Relaxed structures from a DFT study of Ru at the coincidence interface of Rh(111) with β-Si3N4(0001)

They can include metastable forms and reference structures, such as a clean host or a free molecule. Learned potentials proposed many of the starting structures, and made any amorphous part.

A periodic cell (N96Rh124RuSi72), relaxed in r2SCAN with the first 67 atoms held:
293
Lattice="13.4368 0 0 -6.7184 11.6366 0 0 0 22.7301" pbc="T T T"
Rh 10.272 2.327 1.402
Rh 6.217 4.758 1.366
Rh -0.51 6.887 1.366
Rh 3.595 9.337 1.402
Rh -5.709 11.634 1.366
Rh -0.433 11.614 1.402
Rh -0.466 2.345 1.535
Rh 4.921 2.306 1.535
Rh 8.904 4.659 1.485
Rh 2.261 6.991 1.535
Rh -1.768 9.264 1.485
Rh 6.298 9.356 1.485
Rh 11.728 0.051 1.618
Rh 7.529 2.377 1.618
Rh 0.896 9.215 1.618
Rh 3.647 0.031 1.661
Rh 8.957 0.002 1.681
Rh 2.267 2.318 1.717
Rh -1.8 4.586 1.661
Rh 0.871 4.637 1.717
Rh 3.578 4.687 1.717
Rh -3.114 6.835 1.651
Rh 4.869 7.025 1.661
Rh 7.474 7.039 1.651
Rh -4.362 9.404 1.651
N 11.208 1.064 20.898
N 2.041 1.397 20.892
N 6.912 1.42 20.898
N 4.489 4.951 20.892
N 0.186 5.294 20.892
N 8.804 5.269 20.897
N -2.246 8.872 20.897
N 6.876 9.138 20.897
N 2.033 9.158 20.898
Si 5.164 1.6 20.961
Si -1.199 2.488 20.961
Si 9.484 3.67 20.998
Si -1.53 5.523 21.014
Si 5.545 6.323 21.014
Si 2.751 7.554 20.961
Si 5.152 9.348 20.998
Si -1.201 10.26 20.998
Si -4.018 11.432 21.014
N -2.229 3.908 21.07
N 4.496 7.736 21.07
N -2.269 11.634 21.07
N 2.239 3.881 22.198
N 8.957 0.002 22.286
Si 10.708 0.246 22.33
Si 7.87 1.396 22.33
Si 1.521 2.25 22.301
N -0.155 2.424 22.279
N 4.697 2.535 22.279
Si 4.01 4.075 22.301
Si 1.185 5.318 22.301
N 2.175 6.682 22.279
N -4.48 7.76 22.282
Si 1.574 10 22.33
N 9.006 2.753 22.417
Si 8.342 6.039 22.371
N 6.59 6.101 22.415
N -1.86 6.539 22.415
Si -2.683 8.087 22.371
Si 7.775 9.152 22.371
N 4.597 10.22 22.417
N -0.169 10.305 22.417
N -4.733 10.638 22.415
Rh 6.281 1.534 3.688
Rh 11.62 1.554 3.685
Rh 8.926 6.185 3.75
Rh -3.103 8.519 3.749
Rh 2.251 8.554 3.688
Rh 7.608 8.572 3.75
Rh 0.882 1.532 3.764
Rh 3.628 1.554 3.825
Rh 8.955 1.562 3.799
Rh -0.47 3.839 3.828
Rh 4.949 3.88 3.765
Rh 7.602 3.888 3.807
Rh 10.297 3.858 3.804
Rh -1.781 6.193 3.791
Rh 0.882 6.226 3.761
Rh 3.559 6.246 3.827
Rh 6.252 6.203 3.793
Rh -0.45 8.521 3.807
Rh 4.908 8.551 3.797
Rh -4.474 10.878 3.792
Rh -1.772 10.87 3.804
Rh 0.885 10.855 3.799
Rh 3.592 10.86 3.804
Rh 6.282 10.867 3.808
Rh 2.239 3.877 3.876
Rh 8.956 7.759 5.882
Rh 2.223 0.791 5.95
Rh 4.955 0.788 5.984
Rh 7.632 0.785 5.971
Rh 10.296 0.758 5.973
Rh 12.97 0.781 5.976
Rh 0.873 3.106 6.014
Rh 3.592 3.083 6.015
Rh 6.275 3.087 5.981
Rh 8.964 3.119 5.987
Rh 11.639 3.074 5.99
Rh -0.429 5.438 5.952
Rh 2.251 5.448 6.011
Rh 4.921 5.411 5.953
Rh 7.603 5.428 5.966
Rh 10.295 5.432 5.965
Rh -1.786 7.751 5.966
Rh 0.904 7.77 5.978
Rh 3.562 7.777 5.987
Rh 6.272 7.764 5.962
Rh -5.82 10.095 5.97
Rh -3.134 10.081 5.966
Rh -0.465 10.084 5.986
Rh 2.22 10.095 5.973
Rh 4.935 10.073 5.987
Rh 0.874 0.009 8.132
Rh 3.551 0.028 8.096
Ru 8.958 0.001 8.14
Rh 6.272 4.631 8.136
Rh -1.751 4.67 8.1
Rh 4.92 6.943 8.097
Rh -3.176 7.004 8.133
Rh -0.433 6.996 8.133
Rh 7.65 7.007 8.129
Rh -4.479 9.265 8.134
Rh 6.284 0.041 8.151
Rh 2.227 2.323 8.166
Rh 10.328 2.297 8.154
Rh 7.655 2.361 8.188
Rh 3.59 4.646 8.161
Rh 0.9 4.667 8.163
Rh 8.992 4.67 8.18
Rh -1.823 9.333 8.18
Rh 0.845 9.326 8.186
Rh 3.539 9.3 8.152
Rh 6.263 9.272 8.18
Rh 4.933 11.586 8.183
Rh -0.431 2.322 8.27
Rh 4.923 2.342 8.272
Rh 2.227 6.97 8.267
Rh 6.337 6.202 10.182
Rh -1.823 6.268 10.185
Rh -4.517 10.806 10.181
Rh 9.003 1.547 10.306
Rh 10.47 3.842 10.297
Rh 2.242 3.876 10.296
Rh 4.811 8.409 10.297
Rh 3.556 10.822 10.304
Rh 0.878 10.902 10.302
Rh -1.842 11.02 10.296
Rh 11.639 1.407 10.366
Rh 6.4 1.622 10.369
Rh -0.512 8.582 10.439
Rh 2.114 8.605 10.367
Rh 6.258 10.781 10.437
Rh 0.931 1.466 10.508
Rh 3.55 1.703 10.512
Rh -0.297 3.826 10.513
Rh 4.982 3.946 10.507
Rh 7.689 3.913 10.457
Rh 3.466 6.1 10.515
Rh 0.807 6.213 10.502
Rh 8.989 6.211 10.455
Rh 7.595 8.503 10.471
Rh -3.154 8.561 10.469
N 2.076 1.363 12.28
Si 9.311 3.703 12.332
N 4.492 4.993 12.276
N 0.143 5.271 12.276
N 8.635 5.285 12.287
Si -1.579 5.557 12.315
Si 5.6 6.343 12.314
N -2.189 8.717 12.296
N 6.978 9.259 12.296
Si 5.274 9.477 12.331
Si -1.15 10.085 12.331
Si -4.026 11.366 12.316
N 11.235 1.211 12.392
N 6.768 1.366 12.393
Si 5.078 1.555 12.37
Si -1.192 2.579 12.369
N 11.078 3.949 12.384
Si 2.829 7.499 12.37
N 4.598 7.822 12.383
N 2.149 9.057 12.391
N -2.244 11.497 12.383
N 2.237 3.877 13.585
N 2.238 11.635 13.614
Si 10.699 0.241 13.675
Si 7.876 1.386 13.677
Si 1.558 2.276 13.677
Si 3.963 4.089 13.676
Si 1.192 5.266 13.676
Si 8.23 6.166 13.715
N 8.956 7.753 13.676
Si -2.745 7.921 13.72
Si 7.945 9.175 13.72
Si 1.577 10.006 13.675
N -0.174 2.508 13.771
N 4.63 2.473 13.771
N 8.876 2.83 13.752
N -2.035 6.346 13.785
N 6.512 6.342 13.783
N 2.258 6.652 13.77
N -0.175 10.148 13.75
N 4.733 10.29 13.75
N -4.482 10.576 13.786
N 4.484 4.909 15.149
N 11.197 1.041 15.168
N 2.007 1.417 15.151
N 6.934 1.419 15.169
Si 5.192 1.613 15.186
Si -1.2 2.452 15.185
Si 9.433 3.684 15.177
N 11.19 3.867 15.156
N 0.222 5.308 15.15
N 8.723 5.294 15.163
Si -1.53 5.475 15.195
Si 5.505 6.342 15.194
Si 2.723 7.569 15.185
N 4.472 7.767 15.154
N -2.232 8.785 15.166
N 2.02 9.174 15.168
N 6.942 9.188 15.166
Si 5.192 9.38 15.177
Si -1.192 10.205 15.176
Si -3.979 11.452 15.195
N -2.229 11.635 15.155
N 8.957 0 16.591
Si 10.703 0.192 16.599
Si 7.917 1.416 16.599
Si 1.529 2.268 16.595
N -0.222 2.442 16.622
N 4.712 2.467 16.622
N 8.94 2.849 16.626
N 2.238 3.878 16.579
Si 3.987 4.07 16.594
Si 1.198 5.298 16.594
Si 8.246 6.148 16.607
N -2.006 6.34 16.634
N 6.492 6.323 16.633
N 2.224 6.727 16.622
N 8.957 7.757 16.607
Si -2.731 7.947 16.609
Si 7.918 9.177 16.61
Si 1.532 10.028 16.598
N -0.221 10.197 16.625
N 4.715 10.226 16.625
N -4.49 10.608 16.635
N 11.211 1.026 18.045
N 2.001 1.409 18.041
N 6.941 1.439 18.046
N 4.497 4.908 18.04
N 0.218 5.321 18.04
N 8.721 5.289 18.05
N 2 9.172 18.045
N 4.477 -0.001 18.087
Si 5.188 1.609 18.063
Si -1.203 2.461 18.062
Si 9.449 3.687 18.074
N -2.241 3.881 18.087
Si -1.534 5.493 18.087
Si 5.522 6.339 18.086
Si 2.73 7.569 18.062
N 4.48 7.758 18.086
N -2.224 8.789 18.051
N 6.936 9.196 18.051
Si 5.185 9.367 18.074
Si -1.201 10.22 18.073
Si -3.991 11.442 18.087
N 8.957 0.001 19.509
Si 10.706 0.184 19.481
Si 7.925 1.424 19.481
Si 1.523 2.269 19.476
N -0.226 2.452 19.494
N 4.707 2.46 19.494
N 8.961 2.844 19.524
N 2.238 3.88 19.49
Si 3.992 4.066 19.476
Si 1.2 5.305 19.476
Si 8.257 6.145 19.493
N 6.508 6.319 19.532
N -2.008 6.358 19.533
N 2.234 6.728 19.494
N -4.48 7.759 19.515
Si -2.733 7.96 19.493
Si 7.909 9.171 19.494
Si 1.523 10.032 19.48
N -0.225 10.22 19.524
N 4.698 10.213 19.524
N -4.503 10.6 19.533

A periodic cell (N96Rh124RuSi72), relaxed in r2SCAN with the first 67 atoms held:
293
Lattice="13.4368 0 0 -6.7184 11.6366 0 0 0 22.7301" pbc="T T T"
Rh 10.272 2.327 1.402
Rh 6.217 4.758 1.366
Rh -0.51 6.887 1.366
Rh 3.595 9.337 1.402
Rh -5.709 11.634 1.366
Rh -0.433 11.614 1.402
Rh -0.466 2.345 1.535
Rh 4.921 2.306 1.535
Rh 8.904 4.659 1.485
Rh 2.261 6.991 1.535
Rh -1.768 9.264 1.485
Rh 6.298 9.356 1.485
Rh 11.728 0.051 1.618
Rh 7.529 2.377 1.618
Rh 0.896 9.215 1.618
Rh 3.647 0.031 1.661
Rh 8.957 0.002 1.681
Rh 2.267 2.318 1.717
Rh -1.8 4.586 1.661
Rh 0.871 4.637 1.717
Rh 3.578 4.687 1.717
Rh -3.114 6.835 1.651
Rh 4.869 7.025 1.661
Rh 7.474 7.039 1.651
Rh -4.362 9.404 1.651
N 11.208 1.064 20.898
N 2.041 1.397 20.892
N 6.912 1.42 20.898
N 4.489 4.951 20.892
N 0.186 5.294 20.892
N 8.804 5.269 20.897
N -2.246 8.872 20.897
N 6.876 9.138 20.897
N 2.033 9.158 20.898
Si 5.164 1.6 20.961
Si -1.199 2.488 20.961
Si 9.484 3.67 20.998
Si -1.53 5.523 21.014
Si 5.545 6.323 21.014
Si 2.751 7.554 20.961
Si 5.152 9.348 20.998
Si -1.201 10.26 20.998
Si -4.018 11.432 21.014
N -2.229 3.908 21.07
N 4.496 7.736 21.07
N -2.269 11.634 21.07
N 2.239 3.881 22.198
N 8.957 0.002 22.286
Si 10.708 0.246 22.33
Si 7.87 1.396 22.33
Si 1.521 2.25 22.301
N -0.155 2.424 22.279
N 4.697 2.535 22.279
Si 4.01 4.075 22.301
Si 1.185 5.318 22.301
N 2.175 6.682 22.279
N -4.48 7.76 22.282
Si 1.574 10 22.33
N 9.006 2.753 22.417
Si 8.342 6.039 22.371
N 6.59 6.101 22.415
N -1.86 6.539 22.415
Si -2.683 8.087 22.371
Si 7.775 9.152 22.371
N 4.597 10.22 22.417
N -0.169 10.305 22.417
N -4.733 10.638 22.415
Rh 6.286 1.532 3.693
Rh 11.619 1.552 3.69
Rh 2.25 8.559 3.693
Rh 0.882 1.533 3.763
Rh 3.628 1.553 3.825
Rh 8.956 1.564 3.797
Rh -0.47 3.84 3.828
Rh 4.95 3.88 3.764
Rh 7.605 3.889 3.807
Rh 10.299 3.859 3.804
Rh -1.78 6.193 3.788
Rh 0.882 6.227 3.761
Rh 3.56 6.247 3.826
Rh 6.254 6.204 3.794
Rh 8.929 6.186 3.75
Rh -3.101 8.52 3.751
Rh -0.45 8.523 3.812
Rh 4.91 8.551 3.797
Rh 7.611 8.573 3.75
Rh -4.479 10.882 3.784
Rh -1.772 10.868 3.807
Rh 0.887 10.856 3.793
Rh 3.594 10.858 3.803
Rh 6.283 10.866 3.809
Rh 2.24 3.877 3.875
Rh -4.48 7.758 5.882
Rh 2.227 0.786 5.952
Rh 4.955 0.79 5.983
Rh 7.62 0.787 5.958
Rh 10.308 0.764 5.958
Rh 12.975 0.779 5.978
Rh 0.875 3.105 6.014
Rh 3.593 3.083 6.014
Rh 6.278 3.089 5.984
Rh 8.966 3.114 5.993
Rh 11.642 3.077 5.991
Rh -0.428 5.441 5.953
Rh 2.253 5.447 6.01
Rh 4.924 5.411 5.954
Rh 7.607 5.428 5.967
Rh 10.297 5.435 5.966
Rh -1.785 7.761 5.978
Rh 0.907 7.767 5.977
Rh 3.566 7.776 5.988
Rh 6.277 7.766 5.963
Rh -5.815 10.094 5.97
Rh -3.123 10.075 5.977
Rh -0.467 10.082 6.005
Rh 2.22 10.083 5.959
Rh 4.932 10.076 5.991
Rh 0.877 0.011 8.132
Rh 3.562 0.017 8.092
Rh 8.959 0 8.135
Rh 6.276 4.629 8.136
Rh -1.75 4.667 8.099
Rh 4.921 6.944 8.096
Rh -3.164 7.016 8.134
Rh -0.436 7.007 8.132
Rh 7.659 7.009 8.13
Rh -4.461 9.266 8.133
Rh 6.266 0.03 8.157
Rh 2.228 2.326 8.167
Rh 10.339 2.306 8.159
Rh 7.654 2.372 8.196
Rh 3.592 4.645 8.161
Rh 0.904 4.665 8.163
Rh 8.993 4.67 8.181
Ru -1.823 9.331 8.191
Rh 0.835 9.318 8.187
Rh 3.553 9.289 8.155
Rh 6.267 9.27 8.179
Rh 4.949 11.585 8.19
Rh -0.426 2.322 8.272
Rh 4.925 2.342 8.269
Rh 2.227 6.968 8.268
Rh 6.34 6.203 10.181
Rh -1.82 6.261 10.187
Rh -4.516 10.807 10.184
Rh 9.007 1.556 10.325
Rh 10.475 3.844 10.295
Rh 2.244 3.875 10.296
Rh 4.814 8.404 10.295
Rh 3.57 10.814 10.326
Rh 0.878 10.9 10.331
Rh -1.836 11.014 10.285
Rh 11.642 1.407 10.363
Rh 6.402 1.619 10.365
Rh -0.508 8.586 10.402
Rh 2.122 8.606 10.359
Rh 6.27 10.782 10.441
Rh 0.936 1.469 10.512
Rh 3.554 1.698 10.509
Rh -0.294 3.829 10.514
Rh 4.982 3.946 10.507
Rh 7.688 3.917 10.461
Rh 3.469 6.098 10.515
Rh 0.812 6.211 10.503
Rh 8.991 6.211 10.458
Rh 7.596 8.502 10.469
Rh -3.138 8.565 10.451
N 2.077 1.363 12.28
Si 9.31 3.689 12.328
N 4.491 4.995 12.274
N 0.142 5.272 12.277
N 8.632 5.275 12.283
Si -1.581 5.554 12.317
Si 5.598 6.346 12.312
N -2.195 8.726 12.296
N 6.97 9.269 12.289
Si 5.261 9.484 12.326
Si -1.149 10.089 12.329
Si -4.024 11.367 12.317
N 11.233 1.21 12.389
N 6.768 1.364 12.391
Si 5.078 1.554 12.369
Si -1.191 2.578 12.368
N 11.078 3.946 12.383
Si 2.826 7.498 12.367
N 4.595 7.825 12.382
N 2.141 9.055 12.387
N -2.244 11.499 12.387
N 2.237 3.877 13.585
N 2.237 11.634 13.613
Si 10.696 0.242 13.675
Si 7.875 1.384 13.676
Si 1.558 2.276 13.677
Si 3.963 4.089 13.675
Si 1.191 5.266 13.676
Si 8.228 6.163 13.71
N 8.951 7.752 13.667
Si -2.748 7.924 13.715
Si 7.94 9.177 13.714
Si 1.575 10.005 13.673
N -0.175 2.507 13.771
N 4.63 2.474 13.769
N 8.875 2.827 13.754
N -2.038 6.348 13.784
N 6.511 6.342 13.781
N 2.256 6.652 13.769
N -0.176 10.146 13.75
N 4.73 10.291 13.752
N -4.484 10.576 13.786
N 4.483 4.909 15.149
N 0.221 5.309 15.15
N 11.196 1.042 15.167
N 2.007 1.416 15.151
N 6.932 1.417 15.168
Si 5.191 1.612 15.185
Si -1.202 2.453 15.185
Si 9.432 3.684 15.176
N 11.189 3.868 15.155
N 8.721 5.294 15.161
Si -1.532 5.476 15.194
Si 5.504 6.343 15.192
Si 2.722 7.569 15.184
N 4.471 7.767 15.153
N -2.236 8.786 15.164
N 2.019 9.174 15.166
N 6.94 9.188 15.164
Si 5.19 9.38 15.175
Si -1.194 10.204 15.175
Si -3.981 11.451 15.195
N -2.23 11.635 15.156
N 8.956 -0.001 16.59
Si 10.702 0.192 16.598
Si 7.916 1.415 16.598
Si 1.528 2.268 16.594
N -0.222 2.442 16.621
N 4.712 2.467 16.621
N 8.939 2.849 16.625
N 2.237 3.879 16.578
Si 3.987 4.07 16.594
Si 1.197 5.298 16.594
Si 8.245 6.147 16.605
N -2.007 6.341 16.634
N 6.491 6.323 16.631
N 2.223 6.727 16.621
N 8.955 7.757 16.604
Si -2.733 7.947 16.608
Si 7.917 9.176 16.608
Si 1.531 10.028 16.597
N -0.223 10.196 16.624
N 4.714 10.226 16.624
N -4.492 10.608 16.634
N 11.21 1.026 18.045
N 2 1.409 18.04
N 6.941 1.439 18.046
N 4.496 4.908 18.039
N 0.217 5.321 18.04
N 8.72 5.289 18.049
N -2.225 8.789 18.05
N 2 9.172 18.045
Si 5.187 1.609 18.062
Si -1.203 2.46 18.062
Si 9.449 3.687 18.073
N -2.242 3.881 18.086
Si -1.534 5.493 18.086
Si 5.522 6.339 18.085
Si 2.73 7.569 18.061
N 4.479 7.758 18.086
N 6.936 9.196 18.05
Si 5.184 9.367 18.073
Si -1.201 10.22 18.073
Si -3.992 11.442 18.086
N -2.243 11.635 18.087
N 8.957 0.001 19.508
Si 10.706 0.184 19.481
Si 7.924 1.424 19.48
Si 1.523 2.269 19.476
N -0.227 2.452 19.494
N 4.707 2.459 19.494
N 8.961 2.844 19.524
N 2.238 3.88 19.49
Si 3.992 4.066 19.476
Si 1.2 5.305 19.476
Si 8.257 6.145 19.492
N 6.507 6.318 19.532
N -2.008 6.358 19.533
N 2.234 6.729 19.494
N -4.48 7.759 19.514
Si -2.733 7.96 19.493
Si 7.909 9.171 19.493
Si 1.522 10.032 19.48
N -0.226 10.22 19.523
N 4.698 10.213 19.524
N -4.503 10.6 19.533

A periodic cell (N96Rh124RuSi72), relaxed in r2SCAN with the first 67 atoms held:
293
Lattice="13.4368 0 0 -6.7184 11.6366 0 0 0 22.7301" pbc="T T T"
Rh 10.272 2.327 1.402
Rh 6.217 4.758 1.366
Rh -0.51 6.887 1.366
Rh 3.595 9.337 1.402
Rh -5.709 11.634 1.366
Rh -0.433 11.614 1.402
Rh -0.466 2.345 1.535
Rh 4.921 2.306 1.535
Rh 8.904 4.659 1.485
Rh 2.261 6.991 1.535
Rh -1.768 9.264 1.485
Rh 6.298 9.356 1.485
Rh 11.728 0.051 1.618
Rh 7.529 2.377 1.618
Rh 0.896 9.215 1.618
Rh 3.647 0.031 1.661
Rh 8.957 0.002 1.681
Rh 2.267 2.318 1.717
Rh -1.8 4.586 1.661
Rh 0.871 4.637 1.717
Rh 3.578 4.687 1.717
Rh -3.114 6.835 1.651
Rh 4.869 7.025 1.661
Rh 7.474 7.039 1.651
Rh -4.362 9.404 1.651
N 11.208 1.064 20.898
N 2.041 1.397 20.892
N 6.912 1.42 20.898
N 4.489 4.951 20.892
N 0.186 5.294 20.892
N 8.804 5.269 20.897
N -2.246 8.872 20.897
N 6.876 9.138 20.897
N 2.033 9.158 20.898
Si 5.164 1.6 20.961
Si -1.199 2.488 20.961
Si 9.484 3.67 20.998
Si -1.53 5.523 21.014
Si 5.545 6.323 21.014
Si 2.751 7.554 20.961
Si 5.152 9.348 20.998
Si -1.201 10.26 20.998
Si -4.018 11.432 21.014
N -2.229 3.908 21.07
N 4.496 7.736 21.07
N -2.269 11.634 21.07
N 2.239 3.881 22.198
N 8.957 0.002 22.286
Si 10.708 0.246 22.33
Si 7.87 1.396 22.33
Si 1.521 2.25 22.301
N -0.155 2.424 22.279
N 4.697 2.535 22.279
Si 4.01 4.075 22.301
Si 1.185 5.318 22.301
N 2.175 6.682 22.279
N -4.48 7.76 22.282
Si 1.574 10 22.33
N 9.006 2.753 22.417
Si 8.342 6.039 22.371
N 6.59 6.101 22.415
N -1.86 6.539 22.415
Si -2.683 8.087 22.371
Si 7.775 9.152 22.371
N 4.597 10.22 22.417
N -0.169 10.305 22.417
N -4.733 10.638 22.415
Rh 6.285 1.533 3.693
Rh 11.621 1.552 3.69
Rh -3.103 8.518 3.749
Rh 2.25 8.557 3.692
Rh 7.61 8.571 3.749
Rh 0.884 1.534 3.766
Rh 3.628 1.556 3.826
Rh 8.956 1.564 3.797
Rh -0.47 3.838 3.823
Rh 4.958 3.881 3.752
Rh 7.607 3.888 3.809
Rh 10.3 3.857 3.805
Rh -1.779 6.19 3.794
Rh 0.884 6.224 3.763
Rh 3.561 6.245 3.827
Rh 6.253 6.203 3.796
Rh 8.927 6.184 3.751
Rh -0.451 8.519 3.806
Rh 4.911 8.55 3.797
Rh -4.473 10.875 3.786
Rh -1.773 10.868 3.804
Rh 0.884 10.854 3.798
Rh 3.595 10.858 3.802
Rh 6.285 10.865 3.81
Rh 2.24 3.875 3.879
Rh -4.48 7.759 5.883
Rh 2.225 0.794 5.958
Rh 4.956 0.784 5.982
Rh 7.622 0.789 5.956
Rh 10.31 0.765 5.958
Rh 12.972 0.778 5.977
Rh 0.889 3.1 6.041
Rh 3.582 3.077 6.032
Rh 6.272 3.087 5.982
Rh 8.967 3.114 5.994
Rh 11.646 3.075 5.991
Rh -0.426 5.434 5.954
Rh 4.921 5.406 5.954
Rh 7.604 5.426 5.967
Rh 10.296 5.431 5.965
Rh 2.251 5.452 6.006
Rh -1.786 7.752 5.965
Rh 0.904 7.769 5.98
Rh 3.566 7.774 5.988
Rh 6.276 7.764 5.962
Rh -5.818 10.096 5.971
Rh -3.134 10.083 5.967
Rh -0.46 10.085 5.991
Rh 2.223 10.082 5.958
Rh 4.933 10.075 5.994
Rh 0.882 0.023 8.131
Rh 3.55 0.043 8.097
Rh 8.961 0 8.135
Rh 6.271 4.627 8.135
Rh -1.751 4.666 8.1
Rh 4.922 6.947 8.095
Rh -3.176 7.003 8.133
Rh -0.433 6.999 8.134
Rh 7.651 7.005 8.13
Rh -4.477 9.264 8.131
Rh 6.273 0.043 8.153
Ru 2.224 2.329 8.174
Rh 10.335 2.306 8.159
Rh 7.655 2.369 8.193
Rh 3.582 4.638 8.159
Rh 0.907 4.662 8.165
Rh 8.993 4.67 8.18
Rh -1.821 9.327 8.18
Rh 0.84 9.317 8.191
Rh 3.547 9.289 8.157
Rh 6.267 9.267 8.18
Rh 4.951 11.586 8.194
Rh -0.416 2.326 8.277
Rh 4.916 2.345 8.268
Rh 2.228 6.967 8.267
Rh 6.334 6.196 10.181
Rh -1.823 6.264 10.183
Rh -4.515 10.799 10.183
Rh 9.008 1.555 10.325
Rh 10.475 3.841 10.297
Rh 2.246 3.862 10.296
Rh 4.811 8.402 10.296
Rh 3.568 10.813 10.327
Rh 0.87 10.895 10.322
Rh -1.84 11.012 10.291
Rh 11.643 1.406 10.366
Rh 6.402 1.616 10.364
Rh -0.511 8.573 10.444
Rh 2.116 8.602 10.362
Rh 6.266 10.777 10.441
Rh 0.95 1.473 10.481
Rh 3.547 1.68 10.479
Rh -0.294 3.826 10.524
Rh 4.981 3.935 10.522
Rh 7.685 3.911 10.458
Rh 3.472 6.092 10.513
Rh 0.811 6.207 10.5
Rh 8.988 6.209 10.456
Rh 7.595 8.498 10.473
Rh -3.152 8.559 10.471
N 2.067 1.36 12.276
Si 9.304 3.694 12.327
N 4.489 4.998 12.276
N 0.14 5.269 12.275
N 8.631 5.28 12.284
Si -1.584 5.558 12.315
Si 5.598 6.347 12.313
N -2.18 8.726 12.294
N 6.969 9.273 12.289
Si 5.26 9.486 12.325
Si -1.139 10.097 12.326
Si -4.024 11.369 12.314
N 11.234 1.212 12.391
N 6.775 1.363 12.39
Si 5.088 1.565 12.365
Si -1.2 2.586 12.372
N 11.071 3.952 12.386
Si 2.826 7.498 12.366
N 4.595 7.825 12.382
N 2.148 9.059 12.388
N -2.242 11.508 12.375
N 8.958 -0.001 13.615
N 2.236 3.877 13.582
Si 10.698 0.243 13.676
Si 7.878 1.385 13.677
Si 1.555 2.275 13.673
Si 3.961 4.091 13.675
Si 1.189 5.266 13.674
Si 8.23 6.167 13.71
N 8.954 7.756 13.666
Si -2.744 7.927 13.715
Si 7.942 9.179 13.713
Si 1.578 10.007 13.674
N -0.177 2.51 13.77
N 4.632 2.477 13.767
N 8.874 2.83 13.754
N 6.512 6.345 13.782
N -2.037 6.351 13.784
N 2.255 6.652 13.768
N -0.173 10.152 13.752
N 4.731 10.293 13.752
N -4.479 10.577 13.783
N 2.006 1.417 15.148
N 4.483 4.91 15.149
N 0.221 5.309 15.149
N 4.489 0 15.153
N 11.197 1.043 15.168
N 6.933 1.419 15.168
Si 5.192 1.614 15.184
Si -1.202 2.454 15.186
Si 9.432 3.686 15.176
N 11.189 3.87 15.155
N 8.722 5.297 15.161
Si -1.531 5.478 15.194
Si 5.505 6.344 15.193
Si 2.722 7.569 15.183
N 4.471 7.768 15.153
N -2.233 8.788 15.164
N 2.02 9.175 15.167
N 6.941 9.191 15.162
Si 5.191 9.382 15.175
Si -1.192 10.207 15.175
Si -3.98 11.453 15.193
N 8.956 0 16.591
Si 10.703 0.193 16.599
Si 7.917 1.417 16.598
Si 1.529 2.268 16.593
N -0.222 2.443 16.621
N 4.712 2.467 16.62
N 8.939 2.851 16.625
N 2.238 3.879 16.577
Si 3.987 4.071 16.593
Si 1.197 5.299 16.593
Si 8.246 6.149 16.606
N -2.006 6.342 16.634
N 6.492 6.324 16.632
N 2.224 6.728 16.62
N -4.481 7.758 16.604
Si -2.732 7.949 16.608
Si 7.918 9.178 16.607
Si 1.531 10.029 16.597
N -0.222 10.197 16.624
N 4.715 10.226 16.624
N -4.491 10.61 16.633
N 11.211 1.027 18.045
N 2 1.409 18.039
N 6.941 1.44 18.046
N 4.497 4.909 18.039
N 0.218 5.321 18.04
N 8.721 5.29 18.049
N -2.225 8.79 18.05
N 2 9.172 18.045
N 6.936 9.197 18.049
N 4.476 -0.001 18.085
Si 5.187 1.609 18.061
Si -1.203 2.461 18.062
Si 9.449 3.688 18.073
N -2.241 3.882 18.086
Si -1.534 5.494 18.086
Si 5.522 6.34 18.085
Si 2.73 7.569 18.061
N 4.48 7.758 18.085
Si 5.185 9.367 18.073
Si -1.201 10.221 18.073
Si -3.992 11.443 18.085
N 8.957 0.001 19.508
Si 10.706 0.184 19.481
Si 7.924 1.425 19.48
Si 1.523 2.269 19.476
N -0.226 2.453 19.494
N 4.707 2.46 19.494
N 8.961 2.845 19.524
N 2.239 3.88 19.489
Si 3.992 4.067 19.476
Si 1.2 5.305 19.476
Si 8.257 6.146 19.492
N 6.507 6.319 19.532
N -2.008 6.358 19.533
N 2.234 6.729 19.494
N -4.48 7.759 19.514
Si -2.733 7.96 19.493
Si 7.909 9.172 19.493
Si 1.522 10.032 19.48
N -0.226 10.22 19.523
N 4.698 10.213 19.523
N -4.503 10.6 19.533
